Relaxed structures from a DFT study of Ta on Ga's site in GaAl7N8 (Cm)

They can include metastable forms and reference structures, such as a clean host or a free molecule. Learned potentials proposed many of the starting structures, and made any amorphous part.

A periodic cell (Al28Ga3N32Ta, charge -4), relaxed in DD-RSH-CAM:
64
Lattice="-5.0094 -6.2314 -5.3961 5.0094 -6.2314 5.3961 -5.0098 -6.2314 5.3975" pbc="T T T"
Al -4.985 -7.764 -2.667
Al -7.495 -9.354 -1.826
N -4.404 -9.302 -1.773
Al -2.531 -9.308 -1.787
Al -2.528 -6.221 -1.759
N -4.428 -6.221 -1.711
Al -4.841 -12.452 -0.004
N -6.962 -9.37 -0.029
N -1.984 -9.3 0.027
N -1.997 -6.221 0.037
Ga -0.035 -6.221 -0.007
N -1.985 -3.141 0.028
N -6.764 -12.451 0.067
N -2.193 -12.451 0.098
Ga -5.024 -9.306 0.053
N 0.547 -7.862 0.814
N 0.547 -4.58 0.814
Al -7.478 -10.915 0.941
N -4.41 -10.894 0.947
Al -2.516 -10.874 0.917
Al -2.54 -7.768 0.972
N -4.452 -7.736 1.014
Al -2.541 -4.674 0.973
N 0.708 -10.845 1.055
N 0.709 -1.596 1.056
Al 0.124 -7.825 2.647
Al 0.123 -4.618 2.647
Al -4.992 -13.999 2.713
N -1.871 -14.009 2.711
Al -4.992 -10.905 2.714
N -1.872 -10.895 2.711
Al 0.024 -10.909 2.729
N -1.761 -7.829 2.682
N -1.764 -4.614 2.683
N -6.883 -13.977 2.755
N -6.883 -10.927 2.755
Al -5.145 -7.742 2.888
N -3.898 -6.231 3.419
N -4.349 -15.496 3.538
N -4.35 -9.407 3.539
N 0.596 -6.221 3.546
N -4.376 -12.452 3.552
Al -2.485 -12.452 3.58
N 0.606 -9.371 3.624
Al 2.48 -9.364 3.609
Al -2.486 -9.318 3.571
Al -2.137 -6.222 3.605
Al 2.755 -6.221 3.58
Al -5.067 -15.814 5.291
Al -5.068 -9.09 5.291
N -1.947 -12.452 5.39
Ga -0.013 -9.367 5.449
N -1.952 -9.302 5.367
Al -0.033 -12.452 5.494
Al -2.598 -14.061 6.227
Al -2.598 -10.842 6.227
Al -2.468 -7.757 6.337
N 0.599 -7.778 6.343
Al 2.494 -7.798 6.312
N 0.557 -10.938 6.413
N -2.099 -14.137 7.975
N -2.099 -10.767 7.975
Al -0.139 -10.93 8.286
Ta -0.002 -12.454 10.334

A periodic cell (Al28Ga3N32Ta, charge -2, net moment 2 μB), relaxed in DD-RSH-CAM:
64
Lattice="-5.0094 -6.2314 -5.3961 5.0094 -6.2314 5.3961 -5.0098 -6.2314 5.3975" pbc="T T T"
Al -5.001 -7.797 -2.666
Al -7.517 -9.371 -1.814
N -4.386 -9.351 -1.798
Al -2.505 -9.361 -1.787
Al -2.532 -6.25 -1.78
Al -2.526 -3.144 -1.802
N -4.43 -6.244 -1.746
N -6.879 -12.474 0.014
N -6.977 -9.377 -0.022
Al -0.026 -9.424 -0.005
Ga -5.029 -9.347 0.03
N -1.943 -9.35 0.019
N -1.988 -6.246 0.018
Ga -0.028 -6.215 -0.007
N -1.967 -3.143 0.005
N -2.115 -12.462 0.072
Al -7.52 -10.919 0.928
N -4.423 -10.939 0.93
Al -2.526 -10.905 0.929
Al -2.54 -7.801 0.938
N 0.57 -7.83 0.861
Al -2.523 -4.681 0.918
N 0.576 -4.601 0.86
N 0.648 -10.828 1.016
N -4.443 -7.774 0.982
N 0.673 -1.61 1.034
N -6.897 -14.026 2.738
Al -5.007 -14.026 2.714
N -1.897 -14.042 2.712
N -6.906 -10.944 2.727
Al -5.009 -10.947 2.7
N -1.888 -10.919 2.714
Al 0.005 -10.922 2.72
N -1.834 -7.831 2.688
Al 0.057 -7.821 2.667
N -1.825 -4.643 2.673
Al 0.058 -4.647 2.66
Al -5.111 -7.836 2.839
N -4.107 -6.172 3.332
N -4.368 -9.449 3.549
N -4.406 -15.563 3.585
N -4.386 -12.487 3.557
Al -2.492 -12.475 3.586
Al -2.5 -9.361 3.585
N 0.604 -9.364 3.586
Al 2.581 -6.277 3.609
Al -2.292 -6.23 3.557
N 0.591 -6.237 3.563
Ta -4.982 -6.281 5.019
Al -5.057 -9.173 5.313
N -1.931 -12.471 5.392
Ga -0.017 -9.356 5.403
N -1.96 -9.34 5.389
Al 0.066 -6.242 5.391
Al -0.019 -12.48 5.451
Al -2.561 -14.05 6.247
Al -2.556 -10.895 6.264
N 0.583 -10.931 6.324
Al -2.488 -7.795 6.334
N 0.589 -7.781 6.337
Al 2.491 -7.809 6.308
N -2.031 -14.098 8.008
N -1.96 -10.892 8.047
Al -0.041 -10.886 8.108

A periodic cell (Al28Ga3N32Ta, charge -3, net moment 1 μB), relaxed in DD-RSH-CAM:
64
Lattice="-5.0094 -6.2314 -5.3961 5.0094 -6.2314 5.3961 -5.0098 -6.2314 5.3975" pbc="T T T"
Al -5.003 -7.794 -2.677
Al -7.522 -9.389 -1.824
N -4.399 -9.33 -1.785
Al -2.524 -9.337 -1.794
Al -2.538 -6.247 -1.775
Al -2.537 -3.156 -1.799
N -4.438 -6.244 -1.741
N -6.803 -12.473 0.047
N -6.982 -9.386 -0.032
Al -0.034 -9.446 -0.026
Ga -5.038 -9.335 0.04
N -1.956 -9.339 0.019
N -2 -6.247 0.022
Ga -0.041 -6.216 -0.013
N -1.987 -3.158 0.012
N -2.166 -12.462 0.103
N 0.559 -7.839 0.84
N 0.556 -4.596 0.83
Al -7.509 -10.934 0.925
N -4.421 -10.922 0.936
Al -2.535 -10.892 0.933
Al -2.535 -4.693 0.947
N 0.656 -10.845 1.006
N -4.453 -7.761 0.998
Al -2.545 -7.793 0.957
N 0.685 -1.607 1.032
N -6.897 -14.009 2.743
Al -5.01 -14.041 2.714
N -1.899 -14.045 2.714
N -6.908 -10.951 2.733
Al -5.011 -10.938 2.702
N -1.887 -10.917 2.714
Al 0.006 -10.928 2.712
N -1.794 -7.839 2.683
Al 0.097 -7.826 2.664
N -1.786 -4.639 2.675
Al 0.097 -4.641 2.652
Al -5.145 -7.785 2.871
N -3.965 -6.179 3.4
N -4.391 -12.49 3.549
N -4.365 -9.439 3.533
N -4.409 -15.578 3.573
Al -2.498 -12.477 3.579
N 0.596 -9.385 3.598
Al -2.5 -9.346 3.573
Al 2.704 -6.257 3.581
Al -2.192 -6.234 3.592
N 0.607 -6.237 3.555
Al -5.072 -9.131 5.288
N -1.945 -12.47 5.387
Ga -0.023 -9.376 5.421
N -1.962 -9.325 5.369
Al 0.127 -6.243 5.393
Al -0.032 -12.48 5.459
Al -2.578 -14.064 6.232
Al -2.586 -10.868 6.236
Al -2.481 -7.781 6.331
N 0.592 -7.8 6.342
Al 2.485 -7.821 6.311
N 0.563 -10.954 6.361
N -2.08 -14.15 7.981
N -2.045 -10.812 7.993
Al -0.106 -10.974 8.171
Ta -0.043 -12.504 10.355

A periodic cell (Al28Ga3N32Ta, charge -3, net moment 3 μB), relaxed in DD-RSH-CAM:
64
Lattice="-5.0094 -6.2314 -5.3961 5.0094 -6.2314 5.3961 -5.0098 -6.2314 5.3975" pbc="T T T"
Al -4.996 -7.803 -2.682
Al -7.518 -9.385 -1.827
N -4.395 -9.341 -1.799
Al -2.514 -9.344 -1.809
N -4.434 -6.241 -1.76
Al -2.532 -6.241 -1.784
Al -2.516 -3.14 -1.809
N -6.801 -12.473 0.03
Al -0.031 -9.464 -0.035
N -6.974 -9.379 -0.041
Ga -5.035 -9.327 0.027
N -1.957 -9.33 0.008
N -1.99 -6.241 0.014
Ga -0.033 -6.241 -0.016
N -1.957 -3.153 0.007
Al -0.032 -3.019 -0.035
N -2.327 -12.472 0.097
N 0.572 -7.852 0.844
N 0.573 -4.63 0.846
Al -7.479 -10.93 0.916
Al -2.544 -10.878 0.92
Al -2.539 -7.789 0.94
Al -2.539 -4.693 0.94
N -4.436 -10.892 0.957
N 0.689 -10.835 1.012
N -4.439 -7.755 0.962
N 0.689 -1.646 1.012
N -6.903 -14.005 2.736
Al -5.016 -14.044 2.717
N -1.892 -14.042 2.705
N -6.902 -10.94 2.735
Al -5.016 -10.901 2.716
N -1.892 -10.903 2.706
Al 0.013 -10.911 2.713
N -1.8 -7.839 2.671
Al 0.082 -7.822 2.662
Al 0.082 -4.66 2.663
N -1.799 -4.643 2.671
Al -5.086 -7.708 2.834
N -4.028 -6.239 3.389
N -4.389 -12.473 3.542
N 0.607 -6.241 3.538
N -4.397 -15.576 3.577
Al -2.493 -12.472 3.569
N -4.398 -9.369 3.577
N 0.613 -9.373 3.597
Al -2.509 -9.328 3.57
Al -2.257 -6.24 3.584
Al 2.669 -6.244 3.581
N -1.938 -12.473 5.374
Al -0.025 -12.473 5.443
Ga -0.026 -9.386 5.422
N -1.965 -9.335 5.357
Al 0.181 -6.241 5.395
Al -2.562 -14.065 6.236
Al -2.561 -10.881 6.237
Al -2.469 -7.783 6.313
Al 2.465 -7.836 6.315
N 0.57 -10.958 6.357
N 0.573 -7.822 6.353
N -2.026 -14.127 7.984
N -2.021 -10.822 7.987
Al -0.073 -11.003 8.227
Ta -0.157 -12.475 10.536
